Relaxed structures from a DFT study of the reaction MeOH → OMe* + H* (dissociative adsorption) on Ru(0001), with a quarter layer of O in hcp hollows (2×2)

They can include metastable forms and reference structures, such as a clean host or a free molecule. Learned potentials proposed many of the starting structures, and made any amorphous part.

A slab (CH4O5Ru64), relaxed in r2SCAN+rVV10 with the first 32 atoms held:
74
Lattice="10.788 0 0 -5.394 9.3427 0 0 0 22.5" pbc="T T F"
Ru 0 1.557 6
Ru 2.697 1.557 6
Ru 5.394 1.557 6
Ru 8.091 1.557 6
Ru -1.348 3.893 6
Ru 1.349 3.893 6
Ru 4.046 3.893 6
Ru 6.743 3.893 6
Ru -2.697 6.229 6
Ru 0 6.229 6
Ru 2.697 6.229 6
Ru 5.394 6.229 6
Ru -4.045 8.564 6
Ru -1.348 8.564 6
Ru 1.349 8.564 6
Ru 4.046 8.564 6
Ru 1.349 0.779 8.126
Ru 4.045 0.779 8.126
Ru 6.743 0.779 8.126
Ru 9.44 0.779 8.126
Ru 0 3.114 8.126
Ru 2.697 3.114 8.126
Ru 5.394 3.114 8.126
Ru 8.091 3.114 8.126
Ru -1.348 5.45 8.126
Ru 1.349 5.45 8.126
Ru 4.046 5.45 8.126
Ru 6.743 5.45 8.126
Ru -2.697 7.786 8.126
Ru 0 7.786 8.126
Ru 2.697 7.786 8.126
Ru 5.394 7.786 8.126
Ru -0.004 1.561 10.218
Ru 5.389 1.559 10.216
Ru -2.701 6.231 10.219
Ru 2.691 6.23 10.217
Ru 2.693 1.528 10.278
Ru 8.087 1.529 10.278
Ru -1.325 3.911 10.279
Ru 1.321 3.911 10.278
Ru 4.067 3.905 10.274
Ru 6.716 3.908 10.279
Ru -0.001 6.2 10.278
Ru 5.393 6.204 10.274
Ru -4.027 8.578 10.281
Ru -1.377 8.579 10.279
Ru 1.368 8.583 10.275
Ru 4.023 8.582 10.279
Ru 2.691 3.116 12.273
Ru 8.09 3.116 12.275
Ru 4.114 5.392 12.35
Ru -0.002 7.786 12.274
Ru 5.38 7.779 12.313
Ru 1.427 0.744 12.364
Ru 3.963 0.735 12.372
Ru 6.817 0.734 12.372
Ru 9.351 0.746 12.365
Ru -0.001 3.214 12.375
Ru 5.389 3.207 12.37
Ru -1.269 5.408 12.375
Ru 1.276 5.412 12.383
Ru 6.665 5.393 12.363
Ru -2.691 7.879 12.365
Ru 2.682 7.881 12.355
O -0.007 1.562 13.502
O 5.39 1.56 13.503
O -2.707 6.234 13.497
O 2.73 6.252 13.53
O 5.257 7.502 14.51
H 4.349 7.215 14.692
H -4.051 8.657 15.296
H 10.508 0.028 15.448
C 5.691 8.448 15.509
H 5.596 7.987 16.493

A slab (CH4O5Ru64), relaxed in r2SCAN+rVV10 with the first 32 atoms held:
74
Lattice="10.788 0 0 -5.394 9.3427 0 0 0 22.5" pbc="T T F"
Ru 0 1.557 6
Ru 2.697 1.557 6
Ru 5.394 1.557 6
Ru 8.091 1.557 6
Ru -1.348 3.893 6
Ru 1.348 3.893 6
Ru 4.045 3.893 6
Ru 6.743 3.893 6
Ru -2.697 6.228 6
Ru 0 6.228 6
Ru 2.697 6.228 6
Ru 5.394 6.228 6
Ru -4.045 8.564 6
Ru -1.348 8.564 6
Ru 1.348 8.564 6
Ru 4.045 8.564 6
Ru 1.348 0.779 8.126
Ru 4.045 0.779 8.126
Ru 6.743 0.779 8.126
Ru 9.44 0.779 8.126
Ru 0 3.114 8.126
Ru 2.697 3.114 8.126
Ru 5.394 3.114 8.126
Ru 8.091 3.114 8.126
Ru -1.348 5.45 8.126
Ru 1.348 5.45 8.126
Ru 4.045 5.45 8.126
Ru 6.743 5.45 8.126
Ru -2.697 7.786 8.126
Ru 0 7.786 8.126
Ru 2.697 7.786 8.126
Ru 5.394 7.786 8.126
Ru -0.005 1.562 10.218
Ru 5.39 1.56 10.215
Ru -2.7 6.231 10.217
Ru 2.691 6.231 10.219
Ru 2.694 1.53 10.278
Ru 8.089 1.528 10.278
Ru -1.327 3.914 10.278
Ru 1.32 3.91 10.279
Ru 4.067 3.909 10.279
Ru 6.716 3.904 10.273
Ru -0.005 6.2 10.278
Ru 5.388 6.205 10.274
Ru -4.028 8.582 10.278
Ru -1.373 8.581 10.275
Ru 1.372 8.581 10.279
Ru 4.022 8.578 10.282
Ru 2.691 3.117 12.275
Ru 8.091 3.116 12.273
Ru 6.667 5.391 12.35
Ru -0.003 7.786 12.275
Ru 5.402 7.78 12.314
Ru 1.43 0.747 12.363
Ru 3.965 0.735 12.371
Ru 6.819 0.735 12.372
Ru 9.355 0.743 12.366
Ru -0.006 3.215 12.374
Ru 5.393 3.208 12.37
Ru -1.284 5.414 12.382
Ru 1.261 5.407 12.376
Ru 4.116 5.394 12.362
Ru -2.686 7.884 12.356
Ru 2.686 7.879 12.366
O -0.001 1.564 13.501
O 5.39 1.561 13.502
O 2.7 6.233 13.496
O -2.738 6.252 13.532
O 5.541 7.498 14.51
H 6.439 7.167 14.672
H 4.151 8.747 15.319
H 0.423 0.019 15.429
C 5.187 8.475 15.51
H 5.276 8.016 16.495

A slab (CH4O5Ru64), relaxed in r2SCAN+rVV10 with the first 32 atoms held:
74
Lattice="10.788 0 0 -5.394 9.3427 0 0 0 22.5" pbc="T T F"
Ru 0 1.557 6
Ru 2.697 1.557 6
Ru 5.394 1.557 6
Ru 8.091 1.557 6
Ru -1.348 3.893 6
Ru 1.349 3.893 6
Ru 4.046 3.893 6
Ru 6.743 3.893 6
Ru -2.697 6.229 6
Ru 0 6.229 6
Ru 2.697 6.229 6
Ru 5.394 6.229 6
Ru -4.045 8.564 6
Ru -1.348 8.564 6
Ru 1.349 8.564 6
Ru 4.046 8.564 6
Ru 1.349 0.779 8.126
Ru 4.045 0.779 8.126
Ru 6.743 0.779 8.126
Ru 9.44 0.779 8.126
Ru 0 3.114 8.126
Ru 2.697 3.114 8.126
Ru 5.394 3.114 8.126
Ru 8.091 3.114 8.126
Ru -1.348 5.45 8.126
Ru 1.349 5.45 8.126
Ru 4.046 5.45 8.126
Ru 6.743 5.45 8.126
Ru -2.697 7.786 8.126
Ru 0 7.786 8.126
Ru 2.697 7.786 8.126
Ru 5.394 7.786 8.126
Ru 0.007 1.555 10.218
Ru 5.384 1.563 10.231
Ru -2.704 6.233 10.229
Ru 2.696 6.23 10.217
Ru -1.376 8.58 10.231
Ru 2.701 1.538 10.275
Ru 8.094 1.534 10.271
Ru -1.326 3.901 10.267
Ru 1.326 3.911 10.273
Ru 4.066 3.91 10.268
Ru 6.716 3.908 10.272
Ru 0.009 6.201 10.273
Ru 5.39 6.2 10.263
Ru -4.025 8.568 10.287
Ru 1.375 8.572 10.275
Ru 4.019 8.581 10.272
Ru 2.701 3.106 12.273
Ru 8.09 3.115 12.269
Ru -0.025 7.801 12.272
Ru 5.374 7.771 12.295
Ru 6.839 0.739 12.358
Ru 9.361 0.733 12.373
Ru 1.39 0.779 12.382
Ru 3.982 0.752 12.402
Ru 0.003 3.212 12.367
Ru 5.392 3.221 12.364
Ru -1.263 5.38 12.355
Ru 1.275 5.408 12.367
Ru 4.124 5.411 12.365
Ru 6.657 5.396 12.367
Ru -2.687 7.841 12.449
Ru 2.701 7.876 12.365
H -4.13 8.528 13.406
O -0.043 1.611 13.524
O 5.451 1.611 13.5
O -2.687 6.105 13.521
O 2.698 6.231 13.503
O -1.237 8.516 13.857
C -1.249 8.524 15.285
H -1.226 7.492 15.638
H -2.159 9.02 15.627
H -0.369 9.067 15.634

A slab (CH4O5Ru64), relaxed in r2SCAN+rVV10 with the first 32 atoms held:
74
Lattice="10.788 0 0 -5.394 9.3427 0 0 0 22.5" pbc="T T F"
Ru 0 1.557 6
Ru 2.697 1.557 6
Ru 5.394 1.557 6
Ru 8.091 1.557 6
Ru -1.348 3.893 6
Ru 1.349 3.893 6
Ru 4.046 3.893 6
Ru 6.743 3.893 6
Ru -2.697 6.229 6
Ru 0 6.229 6
Ru 2.697 6.229 6
Ru 5.394 6.229 6
Ru -4.045 8.564 6
Ru -1.348 8.564 6
Ru 1.349 8.564 6
Ru 4.046 8.564 6
Ru 1.349 0.779 8.126
Ru 4.045 0.779 8.126
Ru 6.743 0.779 8.126
Ru 9.44 0.779 8.126
Ru 0 3.114 8.126
Ru 2.697 3.114 8.126
Ru 5.394 3.114 8.126
Ru 8.091 3.114 8.126
Ru -1.348 5.45 8.126
Ru 1.349 5.45 8.126
Ru 4.046 5.45 8.126
Ru 6.743 5.45 8.126
Ru -2.697 7.786 8.126
Ru 0 7.786 8.126
Ru 2.697 7.786 8.126
Ru 5.394 7.786 8.126
Ru 0.007 1.555 10.218
Ru 5.384 1.562 10.231
Ru -2.705 6.233 10.228
Ru 2.696 6.23 10.218
Ru -1.375 8.579 10.232
Ru 2.701 1.537 10.275
Ru 8.094 1.534 10.271
Ru -1.325 3.901 10.267
Ru 1.326 3.91 10.273
Ru 4.066 3.91 10.267
Ru 6.716 3.907 10.271
Ru 0.009 6.201 10.272
Ru 5.391 6.2 10.263
Ru -4.025 8.569 10.287
Ru 1.374 8.572 10.275
Ru 4.019 8.58 10.272
Ru 2.702 3.106 12.273
Ru 8.091 3.115 12.269
Ru -0.025 7.799 12.271
Ru 5.375 7.771 12.294
Ru 6.837 0.74 12.358
Ru 9.36 0.733 12.372
Ru 1.389 0.779 12.383
Ru 3.982 0.752 12.403
Ru 0.003 3.212 12.367
Ru 5.392 3.222 12.364
Ru -1.265 5.38 12.355
Ru 1.274 5.408 12.366
Ru 4.123 5.411 12.365
Ru 6.657 5.395 12.367
Ru 2.7 7.876 12.366
Ru -2.689 7.841 12.451
H -4.122 8.525 13.41
O -0.045 1.611 13.522
O 5.451 1.612 13.5
O -2.688 6.106 13.522
O 2.697 6.231 13.504
O -1.233 8.506 13.857
C -1.248 8.473 15.284
H -1.407 7.441 15.605
H -0.29 8.843 15.65
H -2.06 9.108 15.642

A slab (CH4O5Ru64), relaxed in r2SCAN+rVV10 with the first 32 atoms held:
74
Lattice="10.788 0 0 -5.394 9.3427 0 0 0 22.5" pbc="T T F"
Ru 0 1.557 6
Ru 2.697 1.557 6
Ru 5.394 1.557 6
Ru 8.091 1.557 6
Ru -1.348 3.893 6
Ru 1.349 3.893 6
Ru 4.046 3.893 6
Ru 6.743 3.893 6
Ru -2.697 6.229 6
Ru 0 6.229 6
Ru 2.697 6.229 6
Ru 5.394 6.229 6
Ru -4.045 8.564 6
Ru -1.348 8.564 6
Ru 1.349 8.564 6
Ru 4.046 8.564 6
Ru 1.349 0.779 8.126
Ru 4.045 0.779 8.126
Ru 6.743 0.779 8.126
Ru 9.44 0.779 8.126
Ru 0 3.114 8.126
Ru 2.697 3.114 8.126
Ru 5.394 3.114 8.126
Ru 8.091 3.114 8.126
Ru -1.348 5.45 8.126
Ru 1.349 5.45 8.126
Ru 4.046 5.45 8.126
Ru 6.743 5.45 8.126
Ru -2.697 7.786 8.126
Ru 0 7.786 8.126
Ru 2.697 7.786 8.126
Ru 5.394 7.786 8.126
Ru -0.009 1.563 10.239
Ru 5.395 1.562 10.243
Ru -2.7 6.226 10.238
Ru 2.694 6.231 10.211
Ru -4.025 8.579 10.243
Ru 2.694 1.544 10.264
Ru 8.086 1.531 10.28
Ru -1.325 3.91 10.275
Ru 1.322 3.907 10.275
Ru 4.065 3.909 10.281
Ru 6.717 3.907 10.28
Ru -0.003 6.202 10.276
Ru 5.392 6.193 10.261
Ru -1.362 8.572 10.264
Ru 1.369 8.579 10.281
Ru 4.014 8.586 10.26
Ru 2.693 3.14 12.275
Ru 8.089 3.115 12.279
Ru 0.019 7.774 12.277
Ru 5.377 7.78 12.26
Ru 1.41 0.743 12.361
Ru 3.98 0.744 12.368
Ru 6.823 0.731 12.373
Ru 9.356 0.736 12.37
Ru -0.001 3.211 12.37
Ru 5.391 3.213 12.372
Ru -1.27 5.406 12.368
Ru 1.262 5.403 12.368
Ru 4.123 5.406 12.367
Ru 6.662 5.403 12.369
Ru -2.699 7.862 12.362
Ru 2.695 7.878 12.367
O -0.036 1.587 13.504
O 5.426 1.581 13.507
O -2.693 6.187 13.504
O 2.685 6.225 13.497
H 5.343 7.765 13.89
O -2.715 9.333 13.911
C -2.79 9.287 15.334
H -3.711 8.777 15.618
H 2.604 0.966 15.719
H -1.924 8.743 15.715

A slab (CH4O5Ru64), relaxed in r2SCAN+rVV10 with the first 32 atoms held:
74
Lattice="10.788 0 0 -5.394 9.3427 0 0 0 22.5" pbc="T T F"
Ru 0 1.557 6
Ru 2.697 1.557 6
Ru 5.394 1.557 6
Ru 8.091 1.557 6
Ru -1.348 3.893 6
Ru 1.348 3.893 6
Ru 4.045 3.893 6
Ru 6.743 3.893 6
Ru -2.697 6.228 6
Ru 0 6.228 6
Ru 2.697 6.228 6
Ru 5.394 6.228 6
Ru -4.045 8.564 6
Ru -1.348 8.564 6
Ru 1.348 8.564 6
Ru 4.045 8.564 6
Ru 1.348 0.779 8.126
Ru 4.045 0.779 8.126
Ru 6.743 0.779 8.126
Ru 9.44 0.779 8.126
Ru 0 3.114 8.126
Ru 2.697 3.114 8.126
Ru 5.394 3.114 8.126
Ru 8.091 3.114 8.126
Ru -1.348 5.45 8.126
Ru 1.348 5.45 8.126
Ru 4.045 5.45 8.126
Ru 6.743 5.45 8.126
Ru -2.697 7.786 8.126
Ru 0 7.786 8.126
Ru 2.697 7.786 8.126
Ru 5.394 7.786 8.126
Ru -0.011 1.562 10.229
Ru 5.398 1.554 10.222
Ru -2.699 6.231 10.221
Ru 2.684 6.235 10.235
Ru 4.014 8.584 10.236
Ru 2.7 1.532 10.27
Ru 8.098 1.537 10.274
Ru -1.326 3.911 10.268
Ru 1.32 3.907 10.27
Ru 4.069 3.9 10.27
Ru 6.718 3.909 10.276
Ru -0.005 6.201 10.271
Ru 5.4 6.203 10.276
Ru -4.019 8.573 10.277
Ru -1.376 8.579 10.276
Ru 1.368 8.57 10.277
Ru 6.787 0.754 12.347
Ru 2.69 3.111 12.268
Ru 8.103 3.105 12.272
Ru 0.005 7.784 12.273
Ru 5.37 7.806 12.274
Ru 1.444 0.742 12.358
Ru 3.968 0.729 12.373
Ru 9.372 0.753 12.412
Ru 0.001 3.218 12.367
Ru 5.4 3.175 12.38
Ru -1.276 5.406 12.37
Ru 1.258 5.394 12.367
Ru 4.1 5.399 12.361
Ru 6.689 5.42 12.376
Ru -2.699 7.875 12.37
Ru 2.689 7.858 12.408
O 5.383 1.529 13.526
O 0.058 1.61 13.51
H 5.395 4.666 13.531
O -2.671 6.246 13.517
O 2.652 6.171 13.516
O 4.118 8.527 13.851
C 4.108 8.538 15.278
H 4.131 7.506 15.632
H 3.199 9.035 15.622
H 4.988 9.081 15.625
